Relaxed structures from a DFT study of PH3 adsorbed on fluorinated monoclinic HfO2(001), with 7.6 bridging F per nm²

They can include metastable forms and reference structures, such as a clean host or a free molecule. Learned potentials proposed many of the starting structures, and made any amorphous part.

A slab (F16H3Hf32O56P), relaxed in r2SCAN+rVV10 with the first 28 atoms held:
108
Lattice="10.179 0 0 0 10.3684 0 0 0 27" pbc="T T F"
F 4.031 1.17 5
F 9.121 1.17 5
F 4.032 6.354 5
F 9.121 6.354 5
O 4.256 3.743 5.235
O 9.346 3.743 5.235
O 4.256 8.927 5.235
O 9.346 8.927 5.235
F 1.398 0.967 5.609
F 6.487 0.967 5.609
F 1.398 6.151 5.609
F 6.488 6.151 5.609
Hf 3.034 4.912 6.149
Hf 8.123 4.912 6.149
Hf 3.034 10.096 6.149
Hf 8.123 10.096 6.149
Hf 0.001 2.387 6.374
Hf 5.09 2.387 6.374
Hf 0.001 7.572 6.374
Hf 5.09 7.572 6.374
O 1.676 3.53 6.748
O 6.765 3.53 6.748
O 1.676 8.714 6.748
O 6.765 8.714 6.748
O 3.606 1.24 7.465
O 8.695 1.24 7.466
O 3.606 6.424 7.466
O 8.695 6.424 7.465
O 4.037 3.888 7.769
O 9.127 3.889 7.769
O 4.035 9.073 7.774
O 9.128 9.073 7.771
O 0.854 1.596 8.265
O 5.941 1.597 8.264
O 0.852 6.783 8.263
O 5.943 6.781 8.261
Hf 2.461 2.775 8.666
Hf 7.55 2.772 8.662
Hf 2.456 7.962 8.67
Hf 7.55 7.957 8.664
Hf 4.707 0.227 9.114
Hf 9.805 0.223 9.118
Hf 4.705 5.412 9.111
Hf 9.795 5.411 9.111
O 1.268 4.218 9.449
O 6.355 4.214 9.449
O 6.362 9.404 9.445
O 1.275 9.402 9.465
O 3.139 1.325 10.06
O 8.232 1.324 10.056
O 3.138 6.512 10.056
O 8.229 6.509 10.053
O 3.613 3.845 10.342
O 8.701 3.847 10.34
O 8.711 9.029 10.346
O 3.62 9.035 10.36
O 0.399 6.142 10.948
O 5.482 6.137 10.946
O 0.397 0.948 10.963
O 5.485 0.949 10.954
Hf 2.052 4.947 11.284
Hf 7.135 4.945 11.281
Hf 2.066 10.138 11.316
Hf 7.139 10.123 11.284
Hf 4.285 2.392 11.738
Hf 9.375 2.397 11.727
Hf 4.293 7.587 11.74
Hf 9.398 7.589 11.735
O 0.807 3.572 12.118
O 5.903 3.569 12.129
O 0.838 8.747 12.138
O 5.933 8.72 12.107
O 7.784 1.282 12.64
O 2.71 6.475 12.642
O 7.818 6.464 12.633
O 2.704 1.303 12.653
O 3.15 3.942 12.918
O 8.244 3.932 12.92
O 8.258 9.12 12.927
O 3.178 9.133 12.968
O 5.087 6.801 13.642
O 5.05 1.667 13.654
O 10.118 1.677 13.657
O 10.164 6.845 13.666
Hf 1.644 2.778 13.999
Hf 6.749 2.775 14.001
Hf 6.77 7.932 13.998
Hf 1.678 7.968 14.027
Hf 8.791 0.266 14.26
Hf 3.717 5.443 14.252
Hf 8.815 5.445 14.252
Hf 3.72 0.292 14.364
F 5.372 9.309 14.708
F 0.289 4.231 14.778
F 5.369 4.206 14.784
F 0.274 9.415 14.764
O 2.357 1.405 15.182
O 7.54 1.413 15.188
O 2.502 6.607 15.186
O 7.591 6.597 15.185
F 2.756 3.964 15.39
F 7.829 3.976 15.386
F 2.717 9.163 15.445
F 7.816 9.168 15.397
P 4.816 0.98 16.882
H 5.14 2.338 17.079
H 5.958 0.398 17.462
H 3.906 0.839 17.948

A slab (F16H3Hf32O56P), relaxed in r2SCAN+rVV10 with the first 28 atoms held:
108
Lattice="10.179 0 0 0 10.3684 0 0 0 27" pbc="T T F"
F 4.031 1.17 5
F 9.121 1.17 5
F 4.032 6.354 5
F 9.121 6.354 5
O 4.256 3.743 5.235
O 9.346 3.743 5.235
O 4.256 8.927 5.235
O 9.346 8.927 5.235
F 1.398 0.967 5.609
F 6.487 0.967 5.609
F 1.398 6.151 5.609
F 6.488 6.151 5.609
Hf 3.034 4.912 6.149
Hf 8.123 4.912 6.149
Hf 3.034 10.096 6.149
Hf 8.123 10.096 6.149
Hf 0.001 2.387 6.374
Hf 5.09 2.387 6.374
Hf 0.001 7.572 6.374
Hf 5.09 7.572 6.374
O 1.676 3.53 6.748
O 6.765 3.53 6.748
O 1.676 8.714 6.748
O 6.765 8.714 6.748
O 3.606 1.24 7.465
O 8.695 1.24 7.466
O 3.606 6.424 7.466
O 8.695 6.424 7.465
O 4.035 3.889 7.775
O 9.129 3.889 7.771
O 4.037 9.072 7.769
O 9.127 9.073 7.768
O 0.852 1.599 8.262
O 5.943 1.596 8.261
O 0.854 6.781 8.265
O 5.941 6.781 8.264
Hf 2.456 2.778 8.67
Hf 7.55 2.773 8.664
Hf 2.461 7.959 8.666
Hf 7.55 7.956 8.662
Hf 4.706 0.228 9.111
Hf 9.795 0.227 9.111
Hf 4.707 5.411 9.114
Hf 9.805 5.407 9.118
O 6.362 4.22 9.445
O 1.268 9.402 9.449
O 6.355 9.399 9.449
O 1.275 4.217 9.465
O 3.138 1.328 10.056
O 8.229 1.325 10.053
O 3.139 6.509 10.06
O 8.232 6.508 10.056
O 8.711 3.845 10.346
O 3.614 9.03 10.342
O 8.701 9.031 10.34
O 3.62 3.851 10.36
O 0.399 0.958 10.948
O 5.483 0.953 10.946
O 0.397 6.132 10.963
O 5.486 6.133 10.954
Hf 7.139 4.939 11.283
Hf 2.066 4.954 11.316
Hf 2.053 10.131 11.284
Hf 7.135 10.129 11.281
Hf 4.294 2.403 11.74
Hf 9.398 2.405 11.735
Hf 4.285 7.576 11.738
Hf 9.375 7.582 11.728
O 5.933 3.536 12.106
O 0.838 3.563 12.138
O 0.807 8.756 12.118
O 5.903 8.753 12.129
O 2.71 1.291 12.642
O 7.818 1.28 12.633
O 7.785 6.467 12.64
O 2.705 6.487 12.654
O 8.258 3.936 12.927
O 3.15 9.126 12.918
O 8.244 9.117 12.92
O 3.178 3.948 12.968
O 5.088 1.617 13.641
O 10.164 1.661 13.666
O 5.051 6.851 13.653
O 10.118 6.861 13.657
Hf 6.77 2.748 13.997
Hf 1.679 2.784 14.028
Hf 1.645 7.962 13.999
Hf 6.749 7.959 14.001
Hf 3.717 0.259 14.252
Hf 8.815 0.26 14.252
Hf 8.79 5.45 14.26
Hf 3.72 5.476 14.363
F 5.372 4.124 14.707
F 0.274 4.231 14.764
F 0.288 9.415 14.778
F 5.37 9.391 14.784
O 2.503 1.424 15.186
O 7.591 1.413 15.185
O 2.359 6.591 15.182
O 7.539 6.597 15.188
F 2.717 3.98 15.445
F 7.816 3.984 15.397
F 2.755 9.15 15.39
F 7.829 9.16 15.386
P 4.826 6.163 16.878
H 5.169 7.517 17.071
H 5.962 5.569 17.459
H 3.918 6.038 17.949

A slab (F16H3Hf32O56P), relaxed in r2SCAN+rVV10 with the first 28 atoms held:
108
Lattice="10.179 0 0 0 10.3684 0 0 0 27" pbc="T T F"
F 4.031 1.17 5
F 9.121 1.17 5
F 4.032 6.354 5
F 9.121 6.354 5
O 4.256 3.743 5.235
O 9.346 3.743 5.235
O 4.256 8.927 5.235
O 9.346 8.927 5.235
F 1.398 0.967 5.609
F 6.487 0.967 5.609
F 1.398 6.151 5.609
F 6.488 6.151 5.609
Hf 3.034 4.912 6.149
Hf 8.123 4.912 6.149
Hf 3.034 10.096 6.149
Hf 8.123 10.096 6.149
Hf 0.001 2.387 6.374
Hf 5.09 2.387 6.374
Hf 0.001 7.572 6.374
Hf 5.09 7.572 6.374
O 1.676 3.53 6.748
O 6.765 3.53 6.748
O 1.676 8.714 6.748
O 6.765 8.714 6.748
O 3.606 1.24 7.465
O 8.695 1.24 7.466
O 3.606 6.424 7.466
O 8.695 6.424 7.465
O 4.037 3.888 7.769
O 9.127 3.889 7.769
O 4.035 9.073 7.774
O 9.128 9.073 7.771
O 0.854 1.596 8.265
O 5.941 1.597 8.263
O 0.852 6.783 8.263
O 5.943 6.781 8.261
Hf 2.461 2.775 8.666
Hf 7.55 2.772 8.662
Hf 2.456 7.962 8.67
Hf 7.55 7.957 8.664
Hf 4.707 0.227 9.114
Hf 9.805 0.223 9.118
Hf 4.705 5.412 9.111
Hf 9.795 5.411 9.111
O 1.268 4.218 9.449
O 6.355 4.214 9.449
O 6.362 9.404 9.445
O 1.275 9.402 9.465
O 3.139 1.325 10.059
O 8.232 1.324 10.056
O 3.138 6.512 10.056
O 8.229 6.509 10.053
O 3.614 3.845 10.342
O 8.701 3.847 10.34
O 8.711 9.029 10.346
O 3.62 9.035 10.36
O 0.399 6.142 10.948
O 5.483 6.137 10.946
O 0.397 0.948 10.963
O 5.485 0.949 10.954
Hf 2.052 4.947 11.284
Hf 7.135 4.945 11.281
Hf 2.066 10.138 11.316
Hf 7.139 10.123 11.284
Hf 4.285 2.392 11.738
Hf 9.375 2.397 11.728
Hf 4.293 7.587 11.74
Hf 9.398 7.589 11.735
O 0.807 3.572 12.118
O 5.903 3.569 12.129
O 0.838 8.747 12.138
O 5.934 8.72 12.107
O 7.784 1.282 12.64
O 2.71 6.475 12.642
O 7.818 6.464 12.633
O 2.704 1.303 12.653
O 3.15 3.942 12.918
O 8.244 3.932 12.92
O 8.258 9.12 12.927
O 3.178 9.133 12.968
O 5.087 6.801 13.642
O 5.05 1.667 13.654
O 10.118 1.677 13.657
O 10.164 6.845 13.666
Hf 1.645 2.778 13.999
Hf 6.749 2.775 14.001
Hf 6.77 7.932 13.998
Hf 1.679 7.968 14.027
Hf 8.791 0.266 14.26
Hf 3.717 5.443 14.252
Hf 8.815 5.444 14.252
Hf 3.72 0.292 14.364
F 5.372 9.308 14.707
F 0.289 4.231 14.778
F 5.369 4.206 14.784
F 0.274 9.415 14.764
O 2.357 1.405 15.182
O 7.54 1.413 15.188
O 2.502 6.607 15.186
O 7.591 6.597 15.185
F 2.756 3.964 15.39
F 7.829 3.976 15.386
F 2.717 9.163 15.444
F 7.816 9.168 15.397
P 4.822 0.976 16.882
H 5.154 2.331 17.083
H 5.963 0.385 17.457
H 3.915 0.836 17.951
